Relaxed structures: Fm-3m Ni(111) on Fm-3m CdF2(111)

7 cells of Ni(111) on 3 of CdF2(111), with [12-3] along [1-21]; the film is strained by +1.5% and +1.5% in the plane and −1.7% along its normal. The learned potential PET-MAD placed the film on the substrate, for up to three pairs of terminations. DFT then relaxed up to 6 Å on each side of the interface, with the rest of the substrate held and the rest of the film rigid, and the same atoms of each slab alone.

The interface (Cd18F36Ni42), relaxed in r2SCAN+rVV10:
96
Lattice="0 6.5872 0 -5.7047 -3.2936 0 0 0 43.2" pbc="T T F"
F -5.703 -3.29 7.156
F -3.802 0.004 7.156
F -1.9 3.297 7.156
Cd -3.8 -2.193 7.934
Cd -5.701 1.1 7.934
Cd -1.898 1.1 7.934
F -5.703 -1.096 8.73
F -1.899 -1.096 8.73
F -3.801 2.197 8.73
F -3.802 -2.195 10.273
F -5.704 1.099 10.273
F -1.901 1.099 10.273
Cd -5.704 -1.098 11.036
Cd -1.901 -1.098 11.036
Cd -3.803 2.196 11.036
F -3.804 0 11.818
F 0 0 11.818
F -1.902 3.293 11.818
F -1.902 -1.098 13.357
F -3.803 2.196 13.357
F 0 2.196 13.357
Cd -3.803 0 14.134
Cd 0 0 14.134
Cd -1.902 3.294 14.134
F -3.803 -2.196 14.91
F -1.902 1.098 14.91
F 0 4.391 14.91
F -3.803 0 16.463
F 0 0 16.463
F -1.902 3.294 16.463
Cd -3.803 -2.196 17.239
Cd -1.902 1.098 17.239
Cd 0 4.391 17.239
F -1.902 -1.098 18.015
F -3.803 2.196 18.015
F 0 2.196 18.015
F -3.831 -2.183 19.551
F -5.677 1.116 19.556
F -1.901 1.07 19.554
Cd -3.78 2.234 20.325
Cd -0.038 2.197 20.326
Cd -1.884 5.454 20.328
F -3.803 0.008 21.051
F -5.701 3.292 21.146
F -1.896 3.29 21.06
F -0.113 2.229 22.665
F -3.725 2.282 22.667
F -1.87 5.383 22.672
Cd -3.805 0.003 23.249
Cd -0.003 0.004 23.431
Cd -1.902 3.296 23.7
F -3.946 -2.014 24.227
F -1.996 0.885 24.225
F -5.478 1.13 24.226
Ni -4.083 -1.445 26.219
Ni -2.417 0.49 26.219
Ni -4.925 0.964 26.221
Ni -0.828 2.368 26.335
Ni -3.253 2.827 26.333
Ni -1.642 4.697 26.336
Ni -0.005 0.003 26.384
Ni -3.807 -0.001 28.195
Ni -5.424 -1.872 28.262
Ni -1.377 -0.467 28.262
Ni -2.183 1.868 28.265
Ni -4.618 2.336 28.262
Ni -0.531 3.764 28.265
Ni -3.001 4.245 28.266
Ni -2.724 -0.94 30.234
Ni -5.16 -0.471 30.234
Ni -1.092 0.939 30.249
Ni -3.535 1.403 30.233
Ni -1.905 3.291 30.246
Ni -4.347 3.763 30.249
Ni -0.275 5.169 30.249
Ni -4.079 -1.415 32.23
Ni -2.449 0.467 32.23
Ni -4.894 0.937 32.23
Ni -0.819 2.349 32.23
Ni -3.264 2.819 32.23
Ni -1.634 4.701 32.23
Ni -0.004 6.583 32.23
Ni -5.437 -1.886 34.2
Ni -1.362 -0.474 34.2
Ni -3.807 -0.004 34.2
Ni -2.177 1.878 34.2
Ni -4.622 2.349 34.2
Ni -0.547 3.76 34.2
Ni -2.992 4.231 34.2
Ni -2.72 -0.945 36.17
Ni -5.165 -0.474 36.17
Ni -1.091 0.937 36.17
Ni -3.535 1.408 36.17
Ni -1.905 3.29 36.17
Ni -4.35 3.76 36.17
Ni -0.276 5.172 36.17

The strained slab of Fm-3m Ni(111) alone (Ni42), relaxed in r2SCAN+rVV10:
42
Lattice="0 6.5872 0 -5.7047 -3.2936 0 0 0 23.04" pbc="T T F"
Ni -4.082 -1.414 6.587
Ni -0.007 -0.002 6.587
Ni -2.452 0.468 6.587
Ni -4.897 0.939 6.587
Ni -0.823 2.35 6.587
Ni -3.267 2.821 6.587
Ni -1.637 4.703 6.587
Ni -5.439 -1.887 8.543
Ni -1.364 -0.475 8.543
Ni -3.809 -0.005 8.543
Ni -2.179 1.878 8.543
Ni -4.624 2.348 8.543
Ni -0.549 3.76 8.543
Ni -2.994 4.23 8.543
Ni -2.723 -0.944 10.52
Ni -5.168 -0.474 10.52
Ni -1.093 0.938 10.52
Ni -3.538 1.408 10.52
Ni -1.908 3.29 10.52
Ni -4.353 3.761 10.52
Ni -0.278 5.172 10.52
Ni -4.081 -1.414 12.505
Ni -0.006 -0.003 12.505
Ni -2.451 0.468 12.505
Ni -4.896 0.938 12.505
Ni -0.821 2.35 12.505
Ni -3.266 2.82 12.505
Ni -1.636 4.702 12.505
Ni -5.439 -1.885 14.475
Ni -1.365 -0.473 14.475
Ni -3.81 -0.003 14.475
Ni -2.18 1.879 14.475
Ni -4.625 2.35 14.475
Ni -0.55 3.761 14.475
Ni -2.995 4.232 14.475
Ni -2.723 -0.944 16.444
Ni -5.168 -0.473 16.444
Ni -1.093 0.938 16.444
Ni -3.538 1.409 16.444
Ni -1.908 3.291 16.444
Ni -4.353 3.761 16.444
Ni -0.278 5.173 16.444
